Relaxed point defects in Sr5Te2Bi2 (R-3m)

Each is one defect in a periodic cell, named by the atoms that it adds and removes. Nearby atoms may have rearranged, and its site needn't be the most stable one. Unless it was free, the lattice is the bulk crystal's, which may come from another functional.

One Te vacancy (Bi16Sr40Te15), relaxed in r2SCAN+rVV10:
71
Lattice="5.1102 8.8512 0 5.1102 -8.8512 0 0 23.6032 -31.5423" pbc="T T T"
Te 5.11 20.653 -29.771
Te 2.555 25.078 -29.77
Te 7.666 25.078 -29.77
Te 5.11 29.505 -29.77
Sr 5.11 17.702 -28.005
Sr 2.555 22.128 -28.005
Sr 7.666 22.128 -28.005
Sr 5.11 26.554 -28.007
Bi 5.11 14.752 -26.065
Bi 2.557 19.178 -26.075
Bi 7.664 19.178 -26.075
Bi 5.11 23.601 -26.075
Sr 5.11 11.798 -24.879
Sr 2.552 16.229 -24.879
Sr 7.669 16.229 -24.879
Sr 5.11 20.653 -24.879
Sr 5.11 14.752 -22.388
Sr 2.546 19.172 -22.405
Sr 7.675 19.172 -22.405
Sr 5.11 23.614 -22.405
Bi 5.11 11.806 -21.188
Bi 2.559 16.225 -21.188
Bi 7.662 16.225 -21.188
Bi 5.11 20.653 -21.224
Sr 5.11 8.851 -19.288
Sr 2.546 13.272 -19.284
Sr 7.674 13.272 -19.284
Sr 5.11 17.713 -19.284
Te 5.11 5.899 -17.538
Te 2.553 10.327 -17.538
Te 7.667 10.327 -17.538
Sr 2.577 7.389 -15.785
Sr 7.643 7.389 -15.785
Sr 5.11 11.776 -15.785
Sr 5.11 20.653 -15.778
Te 5.11 8.851 -14.013
Te 2.571 13.286 -14.035
Te 7.649 13.286 -14.035
Te 5.11 17.684 -14.035
Sr 5.11 5.9 -12.261
Sr 2.554 10.327 -12.261
Sr 7.666 10.327 -12.261
Sr 5.11 14.752 -12.262
Bi 5.11 2.95 -10.342
Bi 2.555 7.376 -10.33
Bi 7.665 7.376 -10.33
Bi 5.11 11.802 -10.33
Sr 5.11 0.001 -9.136
Sr 2.556 4.425 -9.136
Sr 7.664 4.425 -9.136
Sr 5.11 8.851 -9.135
Sr 5.11 2.95 -6.657
Sr 2.555 7.376 -6.657
Sr 7.665 7.376 -6.657
Sr 5.11 11.801 -6.657
Bi 5.11 0.001 -5.47
Bi 2.556 4.425 -5.47
Bi 7.665 4.425 -5.47
Bi 5.11 8.851 -5.468
Sr 5.11 -2.95 -3.53
Sr 2.555 1.475 -3.53
Sr 7.665 1.475 -3.53
Sr 5.11 5.901 -3.53
Te 5.11 -5.901 -1.776
Te 2.555 -1.475 -1.776
Te 7.665 -1.475 -1.776
Te 5.11 2.95 -1.775
Sr 2.556 -4.425 0.003
Sr 7.665 -4.425 0.003
Sr 0 0 0.002
Sr 5.11 0 0.003
